Relaxed structures: amorphous SiO2/HfO2 with an oxide layer of 75% Sc and 25% W

Each slab has the added oxide between SiO2 below and HfO2 above. Learned potentials melted, quenched and relaxed it. DFT then relaxed only its middle, for up to 12 steps.

A slab (Hf24O111Sc6Si24W2), relaxed in r2SCAN:
167
Lattice="10.5 0 0 0 10.5 0 0 0 29" pbc="T T F"
O 0.84 8.941 5.071
O 9.098 7.178 5.313
O 3.725 9.862 5.334
O 5.346 7.885 5.39
O 6.382 10.398 5.525
O 1.665 0.791 5.638
O 8.989 4.465 5.576
O 8.192 1.866 5.731
O 2.261 3.598 5.802
O 4.191 5.452 5.766
O 6.791 5.821 5.791
Si 9.937 8.491 5.85
Si 2.143 9.735 5.775
O 8.937 9.77 5.94
Si 5.168 9.394 5.958
Si 8.383 5.905 6.06
Si 7.77 0.373 6.239
Si 5.375 6.476 6.189
Si 1.586 2.216 6.4
Si 9.028 3.075 6.427
O 0.037 2.566 6.606
Si 2.922 4.879 6.594
O 1.899 6.135 6.833
O 2.336 8.826 7.136
O 10.449 7.977 7.304
Si 1.474 7.513 7.613
O 5.347 9.317 7.586
O 8.534 5.994 7.685
O 7.542 0.557 7.834
O 2.355 1.893 7.786
O 5.153 6.781 7.786
O 8.458 3.424 7.925
O 3.437 4.273 8.025
Si 5.214 8.133 8.701
Si 2.932 2.97 8.84
Si 8.52 4.809 8.796
O 1.534 7.382 9.244
Si 7.285 10.21 9.227
O 6.69 8.665 9.348
O 9.854 4.87 9.682
O 7.226 5.116 9.713
O 1.628 3.162 9.801
O 3.998 2.268 9.857
O 4.159 8.138 9.855
O 8.716 10.223 9.986
O 6.354 0.701 10.126
Si 1.229 7.693 10.816
O 3.506 10.362 11.042
O 0.351 9.055 11.07
O 0.008 1.341 11.211
Si 1.069 2.56 11.219
O 7.064 3.095 11.227
Si 3.784 1.434 11.265
Si 7.217 4.682 11.262
Si 10.11 5.114 11.267
Si 3.882 8.804 11.327
Si 6.616 1.573 11.461
O 0.375 6.505 11.48
O 2.55 7.957 11.709
W 9.499 10.125 11.707
O 0.471 3.916 11.867
O 2.45 2.059 12.027
O 8.632 5.099 11.964
O 6.046 5.396 12.089
O 5.135 1.617 12.159
O 8.36 8.805 12.221
O 7.872 0.981 12.297
O 5.091 8.63 12.352
Sc 6.733 8.43 13.364
O 9.888 0.01 13.461
Si 5.92 5.378 13.711
Sc 9.051 1.803 13.892
O 0.25 2.546 13.944
O 4.42 5.913 14.068
O 5.955 3.803 14.193
O 6.938 6.516 14.289
O 3.227 0.307 14.367
Hf 1.941 1.833 14.629
O 6.577 9.983 14.605
O 3.336 3.214 14.852
Si 4.859 3.301 15.343
Hf 4.729 10.278 15.423
O 4.182 8.23 15.475
O 2.214 6.221 15.664
O 8.308 1.78 15.776
W 3.879 6.479 15.78
O 5.273 1.843 15.998
O 8.24 4.55 15.972
O 9.453 8.274 16.172
O 1.164 1.361 16.305
O 4.929 4.688 16.292
Sc 8.087 6.62 16.298
Sc 8.092 9.82 16.285
O 6.869 8.261 16.495
Si 8.279 3.136 16.693
O 4.517 10.184 17.443
O 4.243 6.583 17.669
O 9.523 3.047 17.786
O 7.034 3.058 17.849
O 9.492 10.279 17.813
O 9.423 6.389 17.893
Hf 0.062 8.296 17.912
O 6.962 10.304 18.025
O 6.846 6.365 18.071
O 1.412 6.696 18.131
O 1.481 9.893 18.098
Hf 0.464 1.305 18.163
O 1.544 3.183 18.199
Sc 5.735 8.384 18.206
Hf 5.491 1.341 18.293
O 4.458 3.087 18.274
Hf 5.44 4.86 18.397
Sc 0.337 4.871 18.46
O 9.329 8.346 19.521
O 4.061 8.372 19.479
Hf 2.907 3.103 19.614
Hf 8.199 6.528 19.581
Hf 2.8 6.713 19.576
Hf 2.824 9.972 19.59
Hf 8.264 10.159 19.579
O 4.055 1.127 19.668
Hf 8.248 3.058 19.656
O 9.377 1.38 19.777
O 9.323 4.774 19.845
O 4.022 5.024 19.756
O 1.571 1.314 19.975
O 6.776 1.422 19.998
O 6.762 4.722 20.02
O 6.845 8.342 19.953
O 1.564 4.885 20.085
O 1.569 8.332 20.144
O 2.692 3.083 21.709
O 7.94 3.094 21.7
O 2.694 6.589 21.707
O 7.943 6.58 21.7
O 2.69 10.085 21.708
O 7.938 10.082 21.699
O 0.166 3.087 21.894
O 5.414 3.087 21.895
O 0.169 6.588 21.899
O 5.417 6.586 21.893
O 0.164 10.087 21.894
O 5.412 10.087 21.895
Hf 1.283 1.337 22.19
Hf 6.53 1.337 22.183
Hf 1.286 4.837 22.191
Hf 6.537 4.837 22.186
Hf 1.285 8.338 22.192
Hf 6.532 8.337 22.182
Hf 3.951 3.085 23.29
Hf 9.198 3.086 23.284
Hf 3.954 6.585 23.288
Hf 9.198 6.584 23.286
Hf 3.948 10.085 23.291
Hf 9.197 10.085 23.283
O 7.907 1.338 23.648
O 2.657 1.335 23.662
O 5.1 1.336 23.715
O 10.347 1.336 23.712
O 2.662 4.838 23.66
O 5.104 4.836 23.713
O 7.91 4.838 23.661
O 10.351 4.835 23.714
O 2.66 8.338 23.664
O 5.102 8.335 23.712
O 7.908 8.334 23.652
O 10.348 8.338 23.716

A slab (Hf24O111Sc6Si24W2), relaxed in r2SCAN:
167
Lattice="10.5 0 0 0 10.5 0 0 0 29" pbc="T T F"
O 9.739 0.756 5.046
O 1.187 9.284 5.176
O 9.006 8.667 5.374
O 8.738 3.546 5.473
O 8.251 6.157 5.458
Si 10.173 9.781 5.633
O 2.245 6.961 5.833
O 3.973 8.956 5.775
O 6.047 0.08 5.891
Si 9.345 2.083 5.957
O 5.645 2.652 5.983
O 3.972 4.904 5.982
O 6.487 8.022 6.044
Si 2.411 8.58 6.048
Si 8.047 7.609 6.171
Si 8.325 4.835 6.395
O 3.032 2.526 6.501
Si 5.438 9.182 6.451
O 0.265 2.458 6.623
Si 4.377 3.445 6.614
Si 6.451 1.424 6.695
O 8.058 1.578 6.817
Si 2.793 5.747 6.761
O 1.712 4.614 7.233
O 6.914 4.845 7.242
Si 1.647 2.975 7.255
O 10.213 9.863 7.254
O 9.506 5.06 7.508
O 2.159 9.079 7.584
O 8.411 7.379 7.78
O 3.34 6.514 8.074
O 5.422 9.258 8.094
O 5.941 1.275 8.228
O 4.755 3.789 8.175
O 0.404 7.352 8.177
Si 0.667 8.96 8.197
Si 9.608 6.411 8.406
Si 6.05 4.673 8.623
O 1.731 2.239 8.685
Si 5.679 10.436 9.199
O 5.266 5.845 9.483
Si 3.636 5.888 9.531
O 0.614 9.779 9.601
O 0.283 3.894 9.825
O 7.024 4.132 9.801
O 2.901 4.467 9.809
Si 1.785 3.314 9.939
O 9.444 6.106 9.972
O 4.512 0.563 10.185
O 6.716 9.706 10.236
O 2.936 6.849 10.588
Si 10.038 4.876 10.857
Sc 2.611 0.463 11.021
Si 10.459 9.554 11.111
O 2.105 2.455 11.242
O 8.924 9.938 11.268
Si 7.323 3.796 11.386
O 0.574 8.059 11.355
O 6.99 2.249 11.548
O 8.876 4.141 11.646
Si 2.175 7.761 11.65
O 3.095 9.075 11.691
Si 7.391 9.487 11.765
Sc 5.288 1.469 11.946
O 0.731 5.234 11.879
O 0.846 0.085 11.972
O 4.425 3.249 12.617
O 6.588 4.615 12.621
O 6.174 10.254 12.639
O 7.812 8.256 12.732
O 3.456 0.836 12.838
O 2.077 7.091 13.107
Sc 2.408 2.987 13.302
Si 0.962 5.934 13.332
O 4.996 7.486 13.3
Sc 4.305 9.391 13.397
Si 5.428 4.033 13.609
O 0.861 2.09 13.929
O 10.042 6.375 13.895
Hf 1.101 0.167 14.067
O 1.842 4.851 14.153
O 10.145 9.405 14.182
O 4.624 5.236 14.38
Hf 8.911 7.928 14.496
O 2.635 9.401 14.495
O 5.87 2.992 14.799
W 5.352 7.051 15.021
O 7.106 6.936 15.232
O 3.181 3.084 15.288
O 7.862 9.753 15.347
O 4.853 8.752 15.482
O 8.758 1.952 15.838
Hf 2.916 5.032 15.939
O 1.5 0.458 16.1
O 2.049 7.205 16.235
Hf 4.689 2.385 16.344
O 9.812 7.383 16.373
Sc 9.52 3.81 16.537
O 4.442 6.314 16.468
Hf 2.797 9.239 16.504
W 8.032 0.482 16.581
O 0.808 5.042 16.565
O 4.018 0.524 16.73
Si 0.637 6.673 16.928
O 6.443 1.334 17.039
O 3.99 3.827 17.603
O 8.139 4.577 17.619
O 9.374 0.222 17.751
Hf 0.751 0.815 17.859
O 0.011 2.798 17.883
O 1.294 9.361 18.04
O 7.184 9.601 17.975
O 4.118 8.813 18.077
Hf 5.337 10.401 18.28
O 0.916 6.67 18.541
O 4.81 1.58 19.17
Hf 7.748 5.274 19.398
O 8.888 6.909 19.415
O 1.601 1.598 19.47
O 6.285 6.901 19.479
Hf 4.274 3.347 19.64
Hf 7.675 8.446 19.636
Hf 0.701 3.342 19.738
Hf 0.664 8.266 19.665
Sc 4.404 7.874 19.816
O 2.445 4.245 20.114
O 5.937 4.276 20.095
O 5.764 9.427 20.13
O 9.408 4.247 20.177
O 9.482 9.384 20.151
O 2.481 8.782 20.261
O 0.651 2.922 21.815
O 4.176 2.923 21.818
O 7.664 2.92 21.821
O 0.666 8.173 21.814
O 4.186 8.174 21.811
O 7.676 8.171 21.816
O 0.667 0.2 22.006
O 4.171 0.202 22.005
O 7.67 0.202 22.013
O 0.668 5.448 22.013
O 4.174 5.449 22.014
O 7.67 5.451 22.019
Hf 2.419 4.342 22.298
Hf 5.921 4.336 22.307
Hf 9.416 4.336 22.304
Hf 2.42 9.591 22.291
Hf 5.922 9.587 22.295
Hf 9.418 9.586 22.297
Hf 0.663 1.673 23.398
Hf 4.168 1.672 23.399
Hf 7.666 1.673 23.406
Hf 0.672 6.925 23.399
Hf 4.177 6.927 23.399
Hf 7.674 6.927 23.406
O 2.417 0.532 23.816
O 5.913 0.527 23.822
O 9.418 0.527 23.824
O 2.41 2.972 23.765
O 5.915 2.97 23.784
O 9.409 2.97 23.782
O 2.423 5.785 23.822
O 5.921 5.781 23.831
O 9.425 5.78 23.828
O 2.427 8.225 23.762
O 5.927 8.223 23.774
O 9.422 8.223 23.776

A slab (Hf24O111Sc6Si24W2), relaxed in r2SCAN:
167
Lattice="10.5 0 0 0 10.5 0 0 0 29" pbc="T T F"
O 8.508 2.124 5.219
O 8 7.351 5.23
O 0.157 7.94 5.187
O 2.84 7.321 5.269
O 0.565 1.267 5.374
O 5.411 6.386 5.434
O 2.162 9.77 5.383
O 5.884 2.443 5.459
O 3.276 1.653 5.59
O 7.429 4.682 5.587
O 9.048 9.944 5.585
Si 1.643 8.293 5.766
Si 9.2 8.319 5.836
Si 9.534 1 5.852
Si 7.337 3.072 5.893
Si 6.974 6.236 5.906
Si 1.981 0.748 5.999
Si 3.934 6.487 6.128
Si 4.66 1.943 6.408
O 3.195 5.057 6.354
O 4.979 0.571 7.224
O 9.196 7.953 7.439
O 1.437 8.235 7.363
O 9.583 1.3 7.455
O 7.467 2.858 7.501
O 4.41 3.12 7.498
O 7.012 6.582 7.507
O 1.915 0.639 7.644
Si 3.121 4.091 7.641
O 4.149 7.168 7.57
O 1.792 3.168 7.773
O 7.395 0.229 8.071
Si 8.22 1.629 8.259
Si 5.835 0.018 8.477
Si 8.152 7.243 8.467
Si 1.863 1.843 8.736
O 5.671 8.937 8.707
Si 4.385 8.023 8.897
O 3.312 4.855 9.019
Si 1.607 8.313 8.967
O 9.002 5.933 9.133
O 3.092 8.962 9.215
O 1.715 6.82 9.622
O 0.592 1.78 9.713
O 3.174 1.909 9.687
O 5.474 0.812 9.829
O 8.299 2.129 9.756
O 0.457 9.023 9.859
O 7.635 7.606 10.003
Si 2.982 5.97 10.112
O 4.423 6.901 10.092
Si 8.32 6.17 10.602
Si 4.476 1.813 10.662
O 5.324 3.212 10.958
O 7.215 5.058 11.056
Si 0.676 1.778 11.32
Sc 7.54 2.948 11.267
O 8.955 9.85 11.337
Si 0.034 9.406 11.394
Sc 5.121 5.202 11.614
O 3.143 5.369 11.551
O 0.913 0.209 11.817
O 9.342 6.244 11.844
O 9.701 2.205 11.926
O 1.794 2.648 12.009
O 4.1 1.132 12.098
O 6.974 1.249 12.175
Si 7.98 -0.001 12.451
O 0.252 8.255 12.521
O 6.833 9.463 12.95
O 5.965 6.829 13.042
Si 9.943 6.974 13.181
O 4.66 4.596 13.47
Sc 5.336 0.563 13.552
Si 9.565 1.955 13.58
O 8.867 0.473 13.722
Sc 2.364 1.674 13.655
O 8.5 3.173 13.806
O 8.554 7.645 13.894
O 0.195 6.024 14.223
W 6.728 7.913 14.175
O 0.472 1.83 14.29
O 3.425 0.072 14.469
O 5.036 2.242 14.613
O 5.515 9.351 14.95
O 2.696 3.137 15.015
W 4.51 3.939 15.059
Sc 1.209 4.614 15.559
Hf 8.073 3.706 15.697
O 6.169 4.457 15.656
O 3.234 8.191 15.749
Si 3.977 9.599 15.659
O 3.326 5.311 15.834
O 6.657 7.124 15.753
O 7.331 1.932 16
O 10.07 3.581 16.076
O 4.029 0.017 17.053
Hf 3.261 6.816 17.241
O 1.131 5.815 17.261
O 8.494 5.914 17.511
O 1.642 3.27 17.595
O 5.085 5.731 17.599
Sc 10.241 2.25 17.708
O 4.86 2.84 17.651
O 1.418 8.242 17.744
O 4.921 8.151 17.697
O 8.419 8.422 17.651
O 8.261 3.373 17.762
Hf 6.824 1.931 17.931
Hf 6.662 7.028 17.909
O 1.172 0.754 17.992
Hf 3.037 1.798 18.016
Hf 10.153 7.205 17.958
O 8.771 0.911 18.331
O 6.391 0.249 18.879
Hf 4.907 4.451 19.12
Hf 1.432 4.61 19.119
O 3.119 5.666 19.083
Hf 4.754 9.559 19.093
Hf 8.242 9.709 19.149
Hf 8.475 4.69 19.226
Hf 1.548 9.632 19.156
O 6.707 5.664 19.445
O 3.251 0.446 19.46
O 10.205 3.266 19.538
O 10.221 5.893 19.47
O 6.612 3.13 19.637
O 3.147 3.158 19.633
O 6.633 8.366 19.612
O 10.135 8.717 19.565
O 3.137 8.411 19.67
O 1.401 4.35 21.283
O 4.898 4.357 21.281
O 8.399 4.351 21.278
O 1.401 9.598 21.282
O 4.899 9.606 21.279
O 8.396 9.602 21.279
O 1.398 1.821 21.475
O 4.898 1.829 21.473
O 8.399 1.824 21.475
O 1.398 7.071 21.476
O 4.898 7.079 21.479
O 8.399 7.074 21.47
Hf 3.148 2.942 21.764
Hf 6.649 2.942 21.762
Hf 10.15 2.938 21.764
Hf 3.147 8.191 21.766
Hf 6.649 8.193 21.762
Hf 10.149 8.188 21.761
Hf 1.398 0.352 22.866
Hf 4.898 0.356 22.863
Hf 8.397 0.353 22.864
Hf 1.398 5.602 22.868
Hf 4.898 5.605 22.867
Hf 8.398 5.604 22.862
O 3.149 4.309 23.239
O 6.649 4.31 23.235
O 10.148 4.308 23.236
O 3.15 9.559 23.239
O 6.649 9.56 23.237
O 10.147 9.558 23.233
O 3.148 1.501 23.29
O 6.647 1.503 23.288
O 10.148 1.499 23.294
O 3.146 6.751 23.294
O 6.651 6.752 23.289
O 10.146 6.75 23.291

A slab (Hf24O111Sc6Si24W2), relaxed in r2SCAN:
167
Lattice="10.5 0 0 0 10.5 0 0 0 30" pbc="T T F"
O 2.934 7.616 5.496
O 2.021 5.082 5.649
O 2.283 10.496 5.864
O 10.009 3.853 6.014
O 4.697 5.555 6.054
Si 3.159 6.142 6.179
O 1.854 2.555 6.269
O 7.084 4.106 6.27
Si 1.091 3.98 6.447
Si 2.674 8.983 6.377
O 6.705 0.15 6.628
Si 2.622 1.268 6.847
O 4.266 1.364 6.835
O 9.384 10.019 6.824
Si 8.585 3.684 6.861
Si 6.032 5.204 6.944
O 4.204 9.258 6.955
Si 5.177 0.056 7.234
O 8.49 2.088 7.205
O 6.965 6.523 7.197
O 1.292 8.655 7.209
Si 8.154 0.487 7.355
O 9.471 7.399 7.427
Si 10.236 8.835 7.62
O 2.877 6.383 7.767
O 1.141 4.42 8.014
O 8.774 4.814 8.041
Si 8.352 6.4 8.06
O 2.164 1.002 8.407
O 5.543 4.683 8.417
Si 2.068 5.465 8.83
O 5.476 10.496 8.797
O 8.065 0.122 8.933
O 10.206 9.215 9.201
O 3.289 4.645 9.611
O 8.165 6.721 9.601
Si 4.831 5.149 9.763
Si 2.24 1.578 9.912
O 1.234 6.127 10.048
O 3.861 1.781 10.138
O 4.875 6.724 10.076
Si 8.954 9.875 10.056
Si 5.072 0.695 10.214
O 1.2 2.734 10.233
O 1.884 0.303 10.892
O 5.799 4.414 10.855
O 6.267 1.415 11.041
O 8.719 4.202 10.992
O 8.097 8.807 10.966
O 9.452 0.49 11.108
Si 8.373 7.188 11.126
O 4.474 9.955 11.165
Sc 0.072 3.705 11.455
Si 7.257 4.602 11.572
O 9.805 7.037 11.816
Sc 4.399 7.389 11.805
Si 2.949 10.013 11.777
Sc 1.221 6.959 11.854
O 2.59 8.453 11.87
O 7.316 6.225 11.961
O 3.139 5.81 12.327
Si 6.54 1.963 12.566
Si 9.308 0.932 12.656
O 10.149 2.325 12.824
O 7.018 3.497 12.759
O 2.229 3.148 12.934
O 7.756 1.034 13.119
O 2.993 0.282 13.219
Si 2.648 4.624 13.296
O 5.175 1.845 13.426
O 1.013 5.256 13.451
O 5.138 7.702 13.543
O 10.155 0.003 13.661
Sc 1.258 1.521 14.097
O 0.878 7.706 14.181
Si 4.145 0.924 14.26
O 3.812 4.612 14.565
Si 0.413 6.251 14.671
O 9.342 6.108 14.93
O 4.988 10.259 14.929
O 3.174 1.752 15.233
Hf 5.428 8.387 15.268
Sc 10.406 9.244 15.265
O 7.542 8.307 15.441
O 6.811 4.236 15.544
O 1.39 10.387 15.579
O 0.655 2.408 15.794
W 5.084 4.582 15.905
O 1.346 5.69 15.963
O 5.773 6.325 15.964
Hf 7.877 5.961 16.313
O 3.887 8.089 16.6
O 0.28 8.041 16.823
O 5.157 2.899 16.872
Si 7.692 8.96 16.94
Sc 2.128 1.052 16.965
Hf 0.646 3.966 16.954
O 9.19 4.607 17.021
O 8.808 10.108 17.012
Hf 2.042 7.472 17.166
O 4.102 5.064 17.391
O 6.182 9.376 17.357
O 4.128 0.694 17.658
O 8.024 7.589 17.751
O 2.046 2.936 18.074
O 2.452 9.33 18.142
O 7.21 1.698 18.223
W 5.435 1.812 18.355
O 7.126 5.331 18.397
O 0.632 0.481 18.539
Hf 4.442 9.132 18.496
Hf 9.232 0.951 18.589
O 9.988 2.81 18.645
O 0.611 5.05 18.703
O 2.534 6.71 18.982
Hf 8.908 4.546 19.089
O 5.251 7.259 19.122
Hf 4.171 5.552 19.331
O 5.085 3.142 19.569
O 5.366 0.33 19.687
O 9.183 6.427 19.746
Hf 7.274 7.111 19.67
Hf 1.615 9.842 19.942
Hf 1.272 3.161 19.971
O 0.52 8.279 20.073
Hf 0.707 6.357 20.27
O 7.42 8.957 20.311
O 2.63 4.643 20.409
O 3.535 8.918 20.403
O 9.104 1.039 20.486
O 2.321 1.382 20.466
O 7.76 4.005 20.706
O 10.299 4.497 20.887
O 4.975 5.291 21.308
Hf 6.059 3.385 21.54
Hf 6.045 9.957 21.452
O 6.68 1.55 21.846
O 7.502 6.542 21.766
O 5.489 8.027 22.031
O 1.962 9.835 22.029
O 1.597 3.191 22.155
O 1.816 6.451 22.169
O 9.973 9.81 22.153
Hf 3.174 1.199 22.291
Hf 8.779 1.056 22.444
O 4.222 3.017 22.444
Hf 8.812 4.879 22.409
O 9.859 6.669 22.407
Hf 3.116 4.812 22.469
Hf 3.404 8.236 22.478
O 9.468 2.975 22.648
O 4.4 10.16 22.716
Hf 8.475 8.178 22.814
O 7.472 9.972 22.812
O 6.903 4.391 23.189
Hf 6.03 6.255 23.268
O 4.034 6.402 23.529
Hf 0.78 9.909 23.742
Hf 0.605 3.024 23.849
Hf 0.719 6.562 23.868
O 1.993 1.24 23.954
O 9.988 1.059 24.136
O 2.074 8.287 24.108
O 1.985 4.666 24.177
O 10.009 4.849 24.189
O 7.305 7.382 24.219
O 10.046 8.319 24.293

A slab (Hf24O111Sc6Si24W2), relaxed in r2SCAN:
167
Lattice="10.5 0 0 0 10.5 0 0 0 29" pbc="T T F"
O 0.076 7.246 5.006
O 2.615 6.814 5.182
O 7.717 6.801 5.535
O 3.907 4.44 5.587
O 1.752 9.341 5.648
O 5.443 2.107 5.673
O 6.523 4.466 5.724
O 3.986 0.092 5.832
O 5.176 6.732 5.824
Si 1.427 7.761 5.758
Si 9.23 7.217 5.935
Si 3.738 6.014 6.014
O 6.92 10.473 6.018
Si 5.208 3.607 6.15
O 9.103 8.836 6.121
Si 6.545 5.991 6.291
Si 5.449 0.635 6.352
Si 2.524 10.424 6.58
O 1.488 1.186 6.806
Si 8.323 10.082 6.789
O 9.348 0.839 6.991
O 10.342 3.313 7.02
O 9.539 5.99 6.979
O 1.266 7.563 7.374
Si 0.108 1.765 7.5
O 3.376 6.123 7.599
O 5.057 3.62 7.766
Si 10.142 4.735 7.8
O 6.45 5.825 7.942
O 5.37 0.556 7.971
O 2.964 9.984 8.098
O 7.96 9.428 8.215
O 1.083 5.178 8.411
Si 2.001 6.512 8.37
Si 5.653 4.68 8.829
Si 4.172 0.146 8.977
O 9.081 4.517 8.958
O 0.424 1.707 9.117
Si 8.424 9.06 9.726
O 2.471 6.978 9.812
O 3.924 1.41 9.927
O 6.652 4.011 9.868
O 4.561 5.359 9.875
O 4.495 9.345 9.917
O 10.004 9.092 9.95
Si 8.216 3.996 10.183
O 8.456 2.399 10.268
O 7.913 7.603 10.308
Si 0.567 1.92 10.737
O 7.771 10.26 10.676
Si 3.522 6.174 10.811
O 0.289 3.438 11.148
Si 8.411 1.121 11.239
Si 3.724 9.014 11.312
O 8.538 5.083 11.38
O 2.135 8.953 11.42
O 10.022 0.844 11.504
Si 3.54 1.326 11.507
O 1.931 1.429 11.468
Si 8.373 6.744 11.642
O 2.495 5.327 11.71
O 4.257 7.452 11.69
Sc 0.286 9.063 11.747
Sc 0.548 5.19 11.916
O 9.977 7.059 11.954
O 4.06 10.408 12.15
O 4.23 2.57 12.231
O 7.653 1.653 12.526
O 7.347 7.03 12.832
O 5.213 4.984 12.886
Si 4.823 3.537 13.365
Sc 5.548 6.797 13.608
O 0.758 4.717 13.941
O 0.283 9.341 13.873
O 6.287 0.119 14.048
Si 7.039 1.554 14
O 5.958 2.759 14.214
O 3.055 6.296 14.238
O 3.594 3.623 14.53
O 4.569 8.615 14.626
O 3.858 0.749 14.94
W 2.219 4.886 14.913
Si 5.047 10.132 14.977
O 8.193 1.781 15.073
O 10.251 7.14 15.433
O 5.356 6.346 15.579
W 0.272 8.764 15.556
O 2.035 8.831 16.131
Hf 3.832 7.316 16.172
Hf 3.408 2.046 16.333
O 1.935 3.438 16.339
O 9.503 9.856 16.372
O 2.222 5.903 16.484
O 5.63 10.173 16.488
Sc 8.827 1.471 16.818
O 4.246 3.185 17.733
O 3.354 0.745 17.839
O 10.189 2.62 17.785
O 4.132 8.416 17.921
O 7.548 2.968 17.981
O 4.095 5.766 18.101
O 0.387 8.188 18.051
O 7.582 8.334 18.124
O 7.707 0.387 18.183
Hf 2.373 4.577 18.228
O 7.554 5.517 18.209
O 0.476 0.226 18.281
O 0.451 5.28 18.303
Hf 5.968 9.511 18.312
Sc 2.135 9.518 18.37
Sc 5.846 4.371 18.463
Hf 9.158 4.25 18.568
Hf 9.316 9.428 18.573
O 2.148 2.893 19.394
Hf 0.421 1.679 19.625
Hf 3.89 1.732 19.609
Hf 0.51 6.89 19.642
Hf 7.416 1.774 19.7
Hf 7.5 6.922 19.669
Hf 4.054 7.047 19.694
O 2.268 8.068 19.778
O 5.619 0.346 19.868
O 5.675 2.866 19.855
O 5.773 8.121 19.875
O 9.278 8.038 20.019
O 2.294 0.399 20.143
O 9.169 2.896 20.074
O 2.327 5.564 20.057
O 5.747 5.597 20.123
O 9.244 0.321 20.154
O 9.233 5.571 20.156
O 0.49 1.486 21.787
O 3.981 1.485 21.787
O 7.487 1.481 21.785
O 0.493 6.733 21.768
O 3.977 6.733 21.77
O 7.487 6.727 21.766
O 0.489 4.204 21.98
O 3.988 4.204 21.98
O 7.488 4.199 21.971
O 0.491 9.457 21.97
O 3.987 9.458 21.97
O 7.489 9.454 21.964
Hf 2.239 0.077 22.268
Hf 5.739 0.071 22.262
Hf 9.24 0.071 22.263
Hf 2.238 5.321 22.259
Hf 5.739 5.315 22.254
Hf 9.238 5.314 22.254
Hf 7.489 7.98 23.35
Hf 0.488 2.734 23.375
Hf 3.988 2.735 23.374
Hf 7.488 2.732 23.37
Hf 0.49 7.981 23.355
Hf 3.987 7.982 23.355
O 2.237 1.438 23.75
O 5.739 1.436 23.74
O 9.238 1.434 23.742
O 2.237 6.688 23.733
O 5.737 6.687 23.721
O 9.24 6.684 23.722
O 2.238 3.883 23.793
O 5.742 3.88 23.793
O 9.235 3.879 23.792
O 2.239 9.131 23.787
O 5.741 9.127 23.782
O 9.237 9.124 23.78
